Relaxed surfaces of PrTaO4 (I41/amd)

Miller indices refer to the conventional cell with roughly a = 7.5 Å, c = 6.8 Å. A slab's termination, or an adsorbate's site, needn't be the most stable one. Unless it was free, the lattice is the bulk crystal's, which may come from another functional.

A (100) slab with OH added as an adsorbate (1 H, 25 O, 6 Pr and 6 Ta atoms, net moment 1 μB), relaxed in r2SCAN with the first 22 atoms held:
38
Lattice="6.8159 0 0 0 7.5506 0 0 0 25.9172" pbc="T T F"
O 2.925 1.888 6.636
O 3.891 5.663 6.636
O 5.498 0.495 7.814
O 5.498 3.28 7.814
O 1.318 4.271 7.814
O 1.318 7.055 7.814
Ta 4.25 1.888 7.875
Ta 2.566 5.663 7.875
Pr 0.899 1.888 7.987
Pr 5.917 5.663 7.987
O 3.118 1.888 9.361
O 3.697 5.663 9.361
O 0.38 1.888 10.305
O 6.435 5.663 10.305
O 4.793 0.481 11.709
Pr 2.592 1.888 11.709
Ta 5.986 1.888 11.709
O 4.793 3.295 11.709
O 2.023 4.256 11.709
Ta 0.83 5.663 11.709
Pr 4.224 5.663 11.709
O 2.023 7.07 11.709
O 0.363 1.908 13.126
O 6.444 5.635 13.115
O 3.04 2.104 14.054
O 3.748 5.477 14.053
O 5.376 0.448 15.129
O 1.407 7.051 15.334
Pr 0.869 1.855 15.476
Ta 4.218 1.916 15.456
Ta 2.607 5.639 15.509
Pr 5.974 5.642 15.459
O 5.511 3.246 15.683
O 1.346 4.259 15.721
O 2.988 1.736 16.767
O 3.916 5.803 16.766
O 6.223 0.229 17.109
H 5.375 0.237 17.587

A (100) slab with OH added as an adsorbate (1 H, 25 O, 6 Pr and 6 Ta atoms, net moment 1 μB), relaxed in r2SCAN with the first 22 atoms held:
38
Lattice="6.8159 0 0 0 7.5506 0 0 0 25.9172" pbc="T T F"
O 2.925 1.888 6.636
O 3.891 5.663 6.636
O 5.498 0.495 7.814
O 5.498 3.28 7.814
O 1.318 4.271 7.814
O 1.318 7.055 7.814
Ta 4.25 1.888 7.875
Ta 2.566 5.663 7.875
Pr 0.899 1.888 7.987
Pr 5.917 5.663 7.987
O 3.118 1.888 9.361
O 3.697 5.663 9.361
O 0.38 1.888 10.305
O 6.435 5.663 10.305
O 4.793 0.481 11.709
Pr 2.592 1.888 11.709
Ta 5.986 1.888 11.709
O 4.793 3.295 11.709
O 2.023 4.256 11.709
Ta 0.83 5.663 11.709
Pr 4.224 5.663 11.709
O 2.023 7.07 11.709
O 0.396 1.859 13.098
O 6.419 5.689 13.1
O 3.628 5.729 14.047
O 3.068 1.798 14.093
O 5.284 3.371 14.948
Pr 0.877 1.85 15.449
Pr 5.933 5.688 15.39
O 5.441 0.439 15.476
O 1.28 4.245 15.523
Ta 4.221 1.846 15.56
Ta 2.561 5.609 15.555
O 1.32 7.007 15.706
O 2.867 1.869 16.78
O 3.93 5.467 16.767
O 5.708 2.686 16.973
H 5.294 3.378 17.508

A (100) slab with OH added as an adsorbate (1 H, 25 O, 6 Pr and 6 Ta atoms, net moment 1 μB), relaxed in r2SCAN with the first 22 atoms held:
38
Lattice="6.8159 0 0 0 7.5506 0 0 0 25.9172" pbc="T T F"
O 2.925 1.888 6.636
O 3.891 5.663 6.636
O 5.498 0.495 7.814
O 5.498 3.28 7.814
O 1.318 4.271 7.814
O 1.318 7.055 7.814
Ta 4.25 1.888 7.875
Ta 2.566 5.663 7.875
Pr 0.899 1.888 7.987
Pr 5.917 5.663 7.987
O 3.118 1.888 9.361
O 3.697 5.663 9.361
O 0.38 1.888 10.305
O 6.435 5.663 10.305
O 4.793 0.481 11.709
Pr 2.592 1.888 11.709
Ta 5.986 1.888 11.709
O 4.793 3.295 11.709
O 2.023 4.256 11.709
Ta 0.83 5.663 11.709
Pr 4.224 5.663 11.709
O 2.023 7.07 11.709
O 0.435 1.851 13.061
O 6.41 5.693 13.095
O 3.134 1.985 14.075
O 3.647 5.596 14.115
O 5.661 3.292 15.308
Pr 0.858 1.898 15.374
Pr 5.966 5.69 15.407
O 1.303 7.004 15.53
O 5.452 0.625 15.598
Ta 4.227 2.055 15.571
Ta 2.58 5.638 15.622
O 1.217 4.338 15.696
O 3.657 4.012 16.648
O 2.836 1.736 16.785
O 3.939 6.193 16.879
H 3.111 3.681 17.376

A (100) slab (24 O, 6 Pr and 6 Ta atoms), relaxed in r2SCAN with the first 22 atoms held:
36
Lattice="6.8159 0 0 0 7.5506 0 0 0 25.9172" pbc="T T F"
O 2.925 1.888 6.636
O 3.891 5.663 6.636
O 5.498 0.495 7.814
O 5.498 3.28 7.814
O 1.318 4.271 7.814
O 1.318 7.055 7.814
Ta 4.25 1.888 7.875
Ta 2.566 5.663 7.875
Pr 0.899 1.888 7.987
Pr 5.917 5.663 7.987
O 3.118 1.888 9.361
O 3.697 5.663 9.361
O 0.38 1.888 10.305
O 6.435 5.663 10.305
O 4.793 0.481 11.709
Pr 2.592 1.888 11.709
Ta 5.986 1.888 11.709
O 4.793 3.295 11.709
O 2.023 4.256 11.709
Ta 0.83 5.663 11.709
Pr 4.224 5.663 11.709
O 2.023 7.07 11.709
O 0.381 1.886 13.112
O 6.434 5.663 13.111
O 3.117 1.876 14.054
O 3.697 5.652 14.056
Pr 0.902 1.878 15.43
Pr 5.92 5.654 15.431
Ta 4.253 1.877 15.536
Ta 2.568 5.651 15.542
O 5.505 0.486 15.598
O 5.499 3.271 15.596
O 1.316 4.261 15.603
O 1.323 7.045 15.601
O 2.933 1.882 16.779
O 3.894 5.654 16.781
